Relaxed structures from a DFT study of these cases:
- an O vacancy near the interface of amorphous Al2O3 on amorphous InGaZn4O7
- an O vacancy with added H near the interface of amorphous Al2O3 on amorphous InGaZn4O7

They can include metastable forms and reference structures, such as a clean host or a free molecule. Learned potentials proposed many of the starting structures, and made any amorphous part.

A periodic cell (Al52Ga11HIn11O154Zn44, net moment 1 μB), relaxed in r2SCAN:
273
Lattice="11 0 0 0 11 0 0 0 25.5228" pbc="T T T"
Al 3.612 1.349 0.048
Zn 3.556 4.385 0.057
Zn 0.545 1.323 0.231
O 5.504 3.879 0.161
O 8.557 7.751 0.171
Al 10.673 4.567 0.354
Zn 2.224 6.981 0.413
Zn 5.079 8.633 0.4
Ga 6.63 0.493 0.518
Zn 10.504 7.895 0.46
O 6.994 9.724 0.591
In 7.554 5.802 0.679
O 3.197 8.849 0.796
Zn 8.61 2.291 1.431
O 2.985 5.593 1.441
O 6.002 7.194 1.426
O 3.948 1.866 1.701
O 10.409 1.536 1.836
O 6.864 1.357 2.122
O 7.742 3.966 2.059
O 10.846 4.456 2.139
O 0.876 7.591 2.078
In 7.742 8.438 2.138
In 5.688 3.182 2.284
Zn 4.463 6.501 2.388
O 8.674 6.572 2.54
Zn 1.35 5.673 2.592
Zn 2.365 8.889 2.652
Zn 10.72 10.884 2.817
O 9.545 9.339 2.976
O 1.677 10.674 3.035
Ga 3.056 0.944 3.059
Zn 0.329 2.76 3.173
O 4.876 4.862 3.33
Zn 10.505 7.669 3.528
In 8.939 4.801 3.633
O 3.809 7.9 3.617
O 6.966 9.57 3.679
Zn 6.343 0.592 3.842
O 2.157 2.419 3.806
O 4.423 10.957 3.795
O 5.453 2.473 4.418
Zn 5.243 8.983 4.448
O 1.948 5.458 4.452
Ga 8.671 10.002 4.633
O 10.192 3.349 4.71
In 3.424 3.837 4.684
O 10.308 0.151 4.807
Zn 5.75 5.773 4.824
O 0.969 8.389 4.818
O 9.948 6.329 5.022
Zn 2.63 7.275 5.072
Zn 1.08 10.342 5.205
O 7.566 5.011 5.268
O 7.688 0.439 5.358
O 6.382 7.4 5.57
Zn 4.372 0.629 5.653
In 0.368 4.824 5.757
Zn 9.45 1.595 5.889
Ga 8.158 6.859 5.913
O 8.939 8.661 5.879
O 2.517 0.301 6.141
O 4.67 4.679 6.088
In 6.473 3.263 6.174
O 5.038 9.793 6.223
O 1.881 3.587 6.648
In 10.818 7.998 6.577
O 3.324 7.722 6.81
Zn 1.519 1.672 6.931
Zn 6.663 10.798 6.91
O 5.458 1.476 7.077
O 8.227 2.485 7.138
Zn 5.41 8.15 7.228
Zn 2.968 9.639 7.325
O 0.6 6.203 7.418
O 0.881 9.543 7.419
O 10.745 1.496 7.586
O 8.705 6.826 7.746
Zn 4.699 5.143 7.952
O 6.252 4.04 8.225
Zn 2.379 6.819 8.186
O 6.786 9.598 8.418
Zn 9.712 2.883 8.508
Ga 1.995 3.832 8.503
Zn 4.246 1.208 8.561
O 5.597 6.77 8.556
Zn 0.108 10.848 8.604
Zn 6.994 2.329 8.754
Zn 7.302 5.624 8.839
Zn 10.228 5.731 8.864
O 3.895 10.322 8.932
O 2.617 2.161 8.974
O 3.131 5.133 9.114
In 8.389 8.483 9.125
O 0.402 4.025 9.37
O 8.8 4.474 9.354
O 9.563 10.133 9.67
O 2.391 7.756 9.819
O 5.697 1.399 9.944
Zn 5.717 10.229 10.041
O 8.571 2.041 10.063
O 10.402 7.156 10.196
O 1.185 10.982 10.261
O 7.536 7.089 10.442
Zn 5.55 7.32 10.398
In 2.868 9.635 10.67
Ga 8.571 0.355 10.764
Ga 1.055 7.294 10.94
In 2.151 1.713 11.007
Ga 8.433 3.685 11.078
Zn 3.537 5.143 11.08
Zn 0.387 4.388 11.298
O 4.769 8.864 11.265
O 7.198 10.339 11.316
Ga 5.453 2.46 11.396
O 6.62 3.907 11.362
Zn 10.809 10.008 11.381
O 3.775 3.255 11.675
Zn 8.992 6.945 11.726
O 9.617 4.949 11.838
O 3.457 0.329 11.867
O 1.709 5.779 11.931
O 4.934 6.156 11.952
O 1.182 8.787 12.012
O 9.745 0.401 12.18
O 0.714 2.683 12.167
Zn 6.478 5.322 12.749
O 9.392 8.611 12.693
O 8.462 2.688 12.919
Zn 4.755 7.867 12.975
Zn 7.76 9.61 13.003
O 5.657 1.592 13.123
Ga 10.168 1.953 13.11
Al 4.116 0.571 13.457
O 8.006 6.196 13.64
Al 1.977 6.096 13.725
Zn 0.037 8.577 13.655
Zn 4.201 3.413 13.79
Zn 9.602 5.159 13.784
O 3.01 7.516 13.869
Ga 7.07 2.443 14.107
O 6.351 8.322 14.114
Zn 1.522 2.696 14.174
O 0.306 6.646 14.242
O 3.212 1.777 14.28
O 6.093 4.087 14.307
O 2.614 4.549 14.329
O 0.201 1.206 14.386
O 10.565 3.707 14.424
O 4.213 9.999 14.372
O 7.21 10.644 14.597
O 1.237 9.603 14.836
Al 2.855 8.896 14.946
Al 7.585 7.303 14.971
Al 5.803 9.758 15.256
Al 0.351 10.974 15.546
O 7.771 1.909 15.758
O 9.134 7.754 15.842
O 9.687 10.406 15.944
Al 8.116 0.204 15.967
Al 5.857 4.784 16.039
O 4.258 5.707 16.025
Al 0 6.788 16.025
Al 10.759 3.779 16.145
O 4.591 3.259 16.19
Al 3.055 4.317 16.177
O 6.755 6.395 16.211
O 1.501 3.26 16.286
H 1.543 6.075 16.264
O 5.324 0.149 16.567
O 10.058 5.397 16.583
O 3.148 8.336 16.586
O 6.448 8.917 16.704
O 0.879 0.531 17.049
O 7.368 4.162 16.971
Al 9.704 8.983 16.993
Al 4.834 1.776 17.112
O 0.305 8.224 17.092
O 9.837 2.856 17.26
Al 7.935 2.526 17.53
Al 3.545 6.486 17.484
Al 1.597 1.978 17.551
Al 8.536 5.337 17.566
O 7.738 0.058 17.723
Al 6.423 7.458 17.797
Al 1.901 8.632 17.846
O 3.274 1.524 17.936
O 2.996 4.752 17.924
Al 6.093 10.259 17.995
O 6.156 2.332 18.209
O 5.053 6.513 18.453
O 7.789 6.604 18.554
O 2.435 7.2 18.66
O 9.435 9.436 18.682
O 2.218 10.033 18.829
O 1.079 2.931 18.939
O 8.755 1.919 19.122
Al 10.18 3.067 19.126
O 9.162 4.574 19.111
O 5.934 8.81 19.061
O 5.093 0.14 19.341
Al 8.926 0.158 19.259
Al 3.331 0.334 19.258
Al 2.486 4.185 19.506
Al 5.741 3.092 19.727
O 3.936 3.112 20.088
O 6.461 4.685 20.067
O 1.115 5.296 20.082
Al 5.194 5.916 20.116
O 0.713 8.414 20.132
Al 9.984 8.509 20.072
Al 8.178 5.624 20.171
O 10.662 0.26 20.254
Al 2.008 6.962 20.36
Al 1.171 10.145 20.424
O 9.321 6.998 20.473
O 3.558 5.576 20.639
Al 5.02 8.639 20.579
O 7.737 10.796 20.559
O 2.438 0.417 20.789
Al 6.096 0.348 20.905
O 10.517 3.028 20.956
O 3.291 8.335 20.992
O 5.892 2.076 21.157
O 5.852 7.16 21.195
Al 0.555 4.361 21.44
Al 10.732 1.425 21.681
O 9.513 9.191 21.65
O 5.281 9.974 21.671
Al 4.234 2.635 21.847
O 2.183 3.752 22.036
O 8.366 5.547 22.034
O 1.82 6.639 22.155
Al 9.02 7.296 22.205
Al 8.391 10.475 22.236
O 0.935 10.07 22.357
O 9.218 1.121 22.522
Al 3.275 5.331 22.524
Al 2.339 0.315 22.59
O 3.951 1.142 22.761
O 4.707 4.088 22.805
Al 2.964 8.066 22.771
O 1.059 1.614 22.931
O 6.819 0.323 22.979
O 10.775 4.809 22.974
O 7.622 7.946 23.009
Al 5.967 7.219 23.101
O 4.204 6.824 23.162
O 10.432 7.493 23.279
O 7.539 3.374 23.392
Al 8.941 4.576 23.354
Al 10.607 9.309 23.391
Al 5.053 10.552 23.401
O 3.242 9.841 23.494
Al 7.885 1.656 23.556
Al 0.812 6.352 23.681
Al 1.637 3.255 23.783
O 8.951 9.948 23.903
Al 6.027 4.213 24.003
O 2.265 5.078 24.088
O 5.74 8.864 24.105
O 6.533 5.874 24.206
O 1.934 7.856 24.247
Al 7.694 8.886 24.572
O 3.028 2.733 24.746
Al 2.111 9.568 25.031
O 5.038 0.408 25.083
O 0.391 3.149 25.112
O 9.064 4.72 25.13
O 0.288 9.534 25.095
O 8 1.467 25.278
O 0.328 6.136 25.436
O 2.166 0.324 25.495

A periodic cell (Al52Ga11HIn11O154Zn44, charge +3), relaxed in r2SCAN:
273
Lattice="11 0 0 0 11 0 0 0 25.5228" pbc="T T T"
Al 3.615 1.368 0.044
Zn 3.536 4.38 0.06
Zn 0.549 1.339 0.223
O 5.493 3.89 0.184
O 8.56 7.757 0.206
Al 10.687 4.573 0.378
Zn 2.238 7 0.426
Zn 5.086 8.665 0.437
Ga 6.629 0.506 0.534
Zn 10.511 7.902 0.464
O 6.986 9.734 0.618
In 7.561 5.822 0.701
O 3.201 8.862 0.808
Zn 8.607 2.324 1.423
O 2.984 5.594 1.442
O 6.017 7.204 1.454
O 3.92 1.909 1.701
O 10.409 1.568 1.84
O 6.86 1.381 2.135
O 7.742 3.991 2.084
O 0.881 7.603 2.093
O 10.845 4.468 2.169
In 7.741 8.451 2.155
In 5.687 3.196 2.275
Zn 4.46 6.511 2.373
Zn 1.349 5.692 2.584
O 8.71 6.607 2.594
Zn 2.362 8.905 2.643
Zn 10.691 10.899 2.779
Ga 3.047 0.963 3.043
O 9.538 9.359 2.981
O 1.661 10.694 3.03
Zn 0.33 2.769 3.179
O 4.883 4.879 3.325
Zn 10.482 7.669 3.507
In 8.944 4.812 3.645
O 3.805 7.907 3.609
O 6.957 9.579 3.692
Zn 6.328 0.593 3.832
O 2.15 2.42 3.842
O 4.405 10.97 3.786
O 5.421 2.487 4.412
O 1.954 5.462 4.445
Zn 5.235 8.985 4.433
In 3.441 3.851 4.64
Ga 8.669 10.015 4.629
O 10.198 3.368 4.728
O 10.307 0.169 4.797
Zn 5.749 5.785 4.817
O 0.965 8.4 4.81
O 9.956 6.336 5.055
Zn 2.629 7.285 5.053
Zn 1.097 10.358 5.098
O 7.679 0.45 5.35
O 7.564 5.018 5.276
Zn 4.346 0.616 5.641
O 6.378 7.403 5.573
In 0.376 4.848 5.736
Zn 9.428 1.598 5.863
Ga 8.152 6.873 5.91
O 8.936 8.67 5.873
O 2.482 0.285 6.135
O 4.653 4.684 6.076
In 6.449 3.272 6.153
O 5.014 9.788 6.211
In 10.814 8.005 6.551
O 1.823 3.603 6.664
O 3.316 7.709 6.797
Zn 1.494 1.69 6.86
Zn 6.646 10.78 6.877
O 5.443 1.472 7.057
O 8.204 2.479 7.12
Zn 5.382 8.141 7.211
Zn 2.938 9.627 7.301
O 0.585 6.198 7.417
O 0.891 9.458 7.502
O 10.734 1.5 7.561
O 8.69 6.839 7.747
Zn 4.678 5.141 7.938
O 6.228 4.027 8.222
Zn 2.356 6.841 8.175
O 6.769 9.6 8.402
Zn 4.216 1.206 8.524
Zn 9.701 2.864 8.471
Ga 1.955 3.845 8.507
O 5.586 6.767 8.55
Zn 0.091 10.844 8.539
Zn 6.959 2.284 8.686
Zn 7.281 5.626 8.771
O 2.608 2.179 8.949
Zn 10.235 5.744 8.856
O 3.868 10.327 8.905
O 3.108 5.142 9.091
In 8.334 8.457 9.131
O 8.801 4.471 9.251
O 0.397 4.03 9.438
O 9.54 10.105 9.619
O 2.413 7.719 9.841
O 5.686 1.385 9.905
Zn 5.686 10.226 10.003
O 8.571 2.026 10.065
O 10.383 7.128 10.23
O 1.143 10.997 10.215
Zn 5.537 7.312 10.392
O 7.52 7.048 10.457
In 2.839 9.652 10.627
Ga 8.529 0.31 10.694
In 2.096 1.737 10.943
Ga 8.403 3.722 10.93
Ga 1.047 7.281 10.927
Zn 3.506 5.191 11.032
O 4.739 8.874 11.221
Ga 5.427 2.471 11.329
Zn 10.802 9.96 11.259
O 7.182 10.288 11.279
O 6.63 3.884 11.36
Zn 0.334 4.412 11.372
O 3.766 3.296 11.635
O 3.374 0.372 11.834
O 9.519 4.912 11.835
Zn 8.973 6.898 11.764
O 1.677 5.799 11.979
O 4.888 6.167 11.975
O 1.171 8.79 11.978
O 9.68 0.269 12.158
O 0.659 2.652 12.162
Zn 6.415 5.288 12.73
O 9.332 8.509 12.784
Zn 4.749 7.948 12.934
O 5.631 1.565 13.027
Ga 10.156 1.799 12.993
Zn 7.747 9.61 12.995
O 8.534 2.72 13.076
Al 4.059 0.664 13.4
Zn 0.025 8.659 13.608
Zn 4.175 3.499 13.679
Al 2.001 6.171 13.734
Zn 9.181 4.672 13.761
O 7.885 6.087 13.756
O 3.094 7.578 13.972
Ga 7.055 2.214 14.085
O 6.332 8.401 14.075
Zn 1.46 2.793 14.166
O 3.2 1.901 14.263
O 6.129 3.941 14.286
O 4.206 10.115 14.283
O 2.698 4.649 14.381
O 0.025 1.424 14.508
O 10.781 4.087 14.474
O 0.535 6.864 14.466
O 1.172 9.833 14.643
O 7.163 10.772 14.553
Al 2.776 9.123 14.857
Al 7.394 7.281 14.995
Al 5.746 9.841 15.224
Al 0.267 0.071 15.534
H 3.605 6.75 15.532
O 7.768 1.928 15.824
Al 10.643 7.014 15.933
O 8.96 7.754 15.914
O 9.62 10.428 15.928
Al 8.037 0.21 16.014
Al 6.15 4.595 15.988
O 6.326 6.366 16.1
Al 10.852 3.917 16.18
Al 3.047 4.319 16.244
O 3.529 6.085 16.239
O 1.548 3.307 16.331
O 4.684 3.498 16.324
O 5.373 0.241 16.549
O 3.066 8.83 16.509
O 6.388 8.906 16.646
O 10.301 5.539 16.779
O 7.638 4.267 16.892
O 0.857 0.574 17.032
O 0.233 8.319 17.009
Al 9.606 9.069 17.051
Al 4.889 1.86 17.162
O 9.917 3.002 17.292
Al 8.061 2.601 17.518
Al 1.607 1.99 17.586
Al 8.77 5.358 17.71
Al 6.337 7.42 17.774
Al 1.872 8.783 17.75
O 7.721 10.961 17.759
O 3.307 1.56 17.925
Al 3.472 6.271 17.975
Al 6.049 10.243 17.984
O 2.974 4.608 18.069
O 6.254 2.457 18.188
O 7.795 6.617 18.435
O 5.086 6.39 18.559
O 2.312 7.313 18.635
O 9.457 9.468 18.74
O 2.149 10.094 18.873
O 1.105 2.871 19.026
O 5.818 8.772 19.009
O 8.815 1.909 19.059
Al 10.238 3.056 19.188
O 9.202 4.579 19.24
O 5.111 0.182 19.325
Al 8.934 0.163 19.302
Al 3.328 0.36 19.276
Al 2.488 4.091 19.725
Al 5.821 3.083 19.767
O 6.526 4.676 20.146
O 1.083 5.333 20.082
Al 9.95 8.542 20.135
O 4.019 3.062 20.155
O 0.668 8.444 20.219
O 10.651 0.292 20.298
Al 8.169 5.616 20.265
Al 5.241 5.871 20.254
Al 1.89 7.04 20.38
O 9.211 7.055 20.489
Al 1.155 10.186 20.465
O 3.566 5.551 20.628
Al 4.998 8.621 20.591
O 7.753 10.791 20.589
O 2.459 0.438 20.822
Al 6.112 0.322 20.912
O 10.498 3.047 21.007
O 3.272 8.319 20.985
O 6.002 2.058 21.182
O 5.878 7.175 21.231
Al 0.49 4.43 21.46
Al 10.735 1.443 21.733
O 9.51 9.21 21.711
O 5.281 9.961 21.666
Al 4.371 2.595 21.893
O 2.14 3.809 21.953
O 8.387 5.567 22.095
O 1.806 6.648 22.162
Al 9.008 7.321 22.256
Al 8.392 10.491 22.289
O 0.928 10.116 22.394
Al 3.256 5.337 22.52
Al 2.359 0.334 22.615
O 9.214 1.139 22.561
O 4.005 1.124 22.778
O 4.722 4.097 22.805
Al 2.963 8.07 22.78
O 1.085 1.648 22.947
O 6.819 0.31 23.012
O 10.763 4.829 23.02
O 7.615 7.968 23.057
O 4.201 6.82 23.151
Al 5.961 7.244 23.153
O 10.435 7.509 23.309
O 7.53 3.392 23.424
Al 8.941 4.579 23.409
Al 10.609 9.332 23.425
Al 5.06 10.544 23.419
O 3.245 9.843 23.498
Al 7.87 1.671 23.576
Al 0.812 6.365 23.706
Al 1.637 3.271 23.767
Al 6.023 4.234 24.036
O 8.959 9.967 23.956
O 2.26 5.069 24.071
O 5.724 8.87 24.134
O 6.528 5.892 24.244
O 1.941 7.86 24.259
Al 7.7 8.903 24.611
O 3.048 2.74 24.706
Al 2.118 9.58 25.038
O 5.035 0.409 25.11
O 0.414 3.166 25.128
O 0.299 9.541 25.127
O 9.066 4.716 25.182
O 7.993 1.482 25.297
O 2.171 0.34 25.495
O 0.344 6.141 25.462

A periodic cell (Al52Ga11HIn11O154Zn44, charge +3), relaxed in r2SCAN:
273
Lattice="11 0 0 0 11 0 0 0 25.5228" pbc="T T T"
Al 3.61 1.359 0.049
Zn 3.521 4.363 0.058
Zn 0.545 1.328 0.236
O 5.484 3.887 0.191
O 8.56 7.75 0.202
Al 10.686 4.557 0.372
Zn 2.235 6.999 0.443
Zn 5.086 8.658 0.444
Ga 6.628 0.502 0.531
Zn 10.512 7.895 0.461
O 6.989 9.731 0.615
In 7.563 5.819 0.71
O 3.202 8.857 0.818
Zn 8.604 2.323 1.423
O 2.982 5.581 1.442
O 6.018 7.199 1.459
O 3.912 1.912 1.702
O 10.405 1.565 1.847
O 6.854 1.383 2.129
O 7.737 3.988 2.091
O 0.883 7.598 2.087
O 10.845 4.457 2.164
In 7.746 8.45 2.154
In 5.678 3.193 2.28
Zn 4.458 6.504 2.374
Zn 1.345 5.684 2.584
O 8.715 6.605 2.592
Zn 2.358 8.906 2.658
Zn 10.705 10.899 2.796
O 9.542 9.362 2.978
O 1.664 10.693 3.044
Ga 3.045 0.962 3.051
Zn 0.332 2.767 3.184
O 4.883 4.876 3.332
Zn 10.486 7.673 3.507
In 8.944 4.812 3.647
O 3.806 7.901 3.611
O 6.959 9.578 3.688
Zn 6.335 0.584 3.821
O 2.151 2.425 3.843
O 4.413 10.965 3.772
O 5.404 2.48 4.425
O 1.951 5.465 4.445
Zn 5.228 8.995 4.426
Ga 8.672 10.02 4.625
O 10.201 3.374 4.731
In 3.437 3.857 4.651
O 10.308 0.172 4.802
Zn 5.747 5.792 4.821
O 0.964 8.395 4.801
O 9.955 6.336 5.056
Zn 2.628 7.286 5.058
Zn 1.087 10.355 5.159
O 7.681 0.457 5.339
O 7.564 5.022 5.277
Zn 4.372 0.652 5.623
O 6.383 7.41 5.568
In 0.377 4.856 5.744
Zn 9.435 1.61 5.857
Ga 8.155 6.88 5.91
O 8.939 8.674 5.865
O 2.511 0.323 6.123
O 4.656 4.69 6.083
In 6.454 3.28 6.154
O 5.014 9.803 6.206
In 10.813 8.004 6.549
O 1.833 3.631 6.672
O 3.316 7.726 6.798
Zn 1.52 1.715 6.867
Zn 6.654 10.789 6.871
O 5.463 1.481 7.066
O 8.209 2.482 7.115
Zn 5.392 8.153 7.202
Zn 2.97 9.654 7.276
O 0.595 6.213 7.425
O 0.888 9.524 7.409
O 10.75 1.535 7.548
O 8.71 6.856 7.744
Zn 4.686 5.142 7.948
O 6.241 4.036 8.223
Zn 2.371 6.858 8.186
O 6.781 9.606 8.392
Zn 4.221 1.22 8.521
Zn 9.705 2.88 8.461
Ga 1.962 3.872 8.518
O 5.599 6.775 8.533
Zn 0.101 10.869 8.512
Zn 6.961 2.285 8.682
Zn 7.296 5.639 8.761
O 2.623 2.205 8.946
Zn 10.258 5.76 8.88
O 3.876 10.341 8.895
O 3.119 5.167 9.104
In 8.346 8.471 9.135
O 8.817 4.485 9.239
O 0.415 4.055 9.464
O 9.555 10.128 9.602
O 2.385 7.75 9.844
O 5.691 1.389 9.909
Zn 5.699 10.235 9.989
O 8.581 2.038 10.057
O 1.168 0.028 10.175
O 10.389 7.146 10.25
O 7.529 7.054 10.446
Zn 5.545 7.316 10.373
In 2.852 9.666 10.62
Ga 8.541 0.325 10.689
In 2.108 1.761 10.941
Ga 8.411 3.734 10.916
Ga 1.051 7.299 10.968
Zn 3.486 5.198 11.06
O 4.757 8.887 11.196
Zn 10.832 10.014 11.222
Ga 5.431 2.479 11.329
O 7.2 10.292 11.265
O 6.639 3.885 11.352
Zn 0.35 4.439 11.407
O 3.767 3.295 11.636
O 9.517 4.92 11.834
Zn 8.97 6.907 11.767
O 3.356 0.371 11.851
O 1.683 5.822 12.013
O 4.903 6.17 11.951
O 1.145 8.839 11.976
O 9.693 0.276 12.155
O 0.664 2.661 12.166
Zn 6.411 5.284 12.72
O 9.292 8.488 12.837
Zn 4.771 7.94 12.907
O 5.63 1.567 13.028
Ga 10.161 1.811 12.993
Zn 7.739 9.622 12.989
O 8.534 2.722 13.077
Al 4.052 0.69 13.407
Zn 0 8.679 13.601
Zn 4.181 3.505 13.704
Zn 9.162 4.677 13.757
O 7.865 6.088 13.755
Al 2.057 6.213 13.795
O 3.049 7.687 13.793
Ga 7.056 2.222 14.084
O 6.321 8.424 14.066
Zn 1.46 2.838 14.171
O 3.19 1.911 14.275
O 6.135 3.942 14.28
O 4.182 10.154 14.323
O 2.707 4.642 14.355
O 0.007 1.471 14.529
O 10.771 4.128 14.475
O 0.558 6.909 14.484
O 1.144 9.881 14.642
O 7.164 10.786 14.557
Al 2.73 9.153 14.716
Al 7.375 7.29 14.981
Al 5.746 9.859 15.215
Al 0.254 0.118 15.549
O 7.757 1.939 15.832
Al 10.624 7.018 15.923
O 8.936 7.769 15.909
O 9.62 10.448 15.943
Al 8.036 0.226 16.018
Al 6.131 4.616 15.976
O 6.306 6.382 16.093
Al 10.834 3.938 16.179
Al 3.014 4.405 16.244
O 1.53 3.354 16.34
O 4.662 3.542 16.305
O 3.28 6.168 16.284
H 3.129 7.6 16.261
O 2.922 8.623 16.4
O 5.35 0.257 16.555
O 6.321 8.909 16.643
O 10.27 5.556 16.781
O 7.618 4.285 16.884
O 0.873 0.612 17.036
O 0.195 8.31 17.032
Al 9.571 9.075 17.049
Al 4.872 1.898 17.141
O 9.902 3.018 17.291
Al 8.048 2.627 17.515
Al 1.616 2.037 17.589
Al 8.744 5.375 17.711
Al 6.294 7.407 17.763
Al 1.787 8.709 17.82
O 7.709 10.933 17.752
O 3.309 1.572 17.926
Al 3.443 6.146 18.008
Al 6.031 10.245 17.982
O 3.002 4.485 18.143
O 6.239 2.47 18.18
O 7.768 6.63 18.441
O 5.071 6.351 18.554
O 2.352 7.281 18.662
O 9.444 9.465 18.742
O 2.191 10.075 18.817
O 8.799 1.899 19.045
O 5.769 8.762 18.997
O 1.08 2.85 19.056
Al 10.22 3.054 19.184
O 9.175 4.576 19.234
O 5.118 0.183 19.333
Al 8.924 0.156 19.297
Al 3.338 0.366 19.259
Al 5.815 3.067 19.773
Al 2.478 4.041 19.795
O 1.069 5.335 20.086
O 0.674 8.446 20.14
Al 9.946 8.53 20.124
O 4.023 3.02 20.204
O 6.517 4.662 20.159
O 10.653 0.288 20.288
Al 8.152 5.611 20.269
Al 5.235 5.859 20.253
Al 1.896 7.019 20.391
Al 1.158 10.181 20.443
O 9.221 7.039 20.489
O 3.564 5.536 20.649
Al 4.979 8.61 20.591
O 7.754 10.772 20.589
O 2.462 0.409 20.799
Al 6.115 0.304 20.918
O 10.461 3.053 21.011
O 3.257 8.313 20.997
O 6.038 2.044 21.19
O 5.869 7.167 21.227
Al 0.452 4.441 21.457
Al 10.727 1.444 21.718
O 9.523 9.197 21.704
O 5.281 9.943 21.669
Al 4.42 2.567 21.918
O 2.105 3.812 21.929
O 8.373 5.566 22.098
O 1.795 6.648 22.169
Al 9.008 7.314 22.255
Al 8.396 10.474 22.287
O 0.941 10.08 22.371
Al 3.252 5.325 22.525
Al 2.362 0.31 22.595
O 9.214 1.125 22.555
O 4.012 1.095 22.769
O 4.718 4.08 22.822
Al 2.955 8.062 22.791
O 1.09 1.627 22.921
O 6.822 0.292 23.015
O 10.744 4.831 23.025
O 7.611 7.97 23.046
O 4.197 6.809 23.154
Al 5.959 7.237 23.151
O 10.433 7.501 23.312
O 7.522 3.382 23.428
Al 8.926 4.577 23.414
Al 10.617 9.321 23.42
Al 5.061 10.527 23.423
O 3.242 9.833 23.506
Al 7.871 1.66 23.573
Al 0.807 6.354 23.713
Al 1.632 3.249 23.751
Al 6.022 4.231 24.049
O 8.966 9.955 23.95
O 2.251 5.046 24.061
O 5.722 8.858 24.139
O 6.533 5.888 24.245
O 1.941 7.846 24.272
Al 7.701 8.898 24.609
O 3.046 2.721 24.691
Al 2.12 9.573 25.048
O 5.033 0.402 25.111
O 0.408 3.148 25.113
O 0.302 9.536 25.12
O 9.059 4.704 25.188
O 7.996 1.475 25.294
O 2.167 0.331 25.51
O 0.341 6.128 25.465
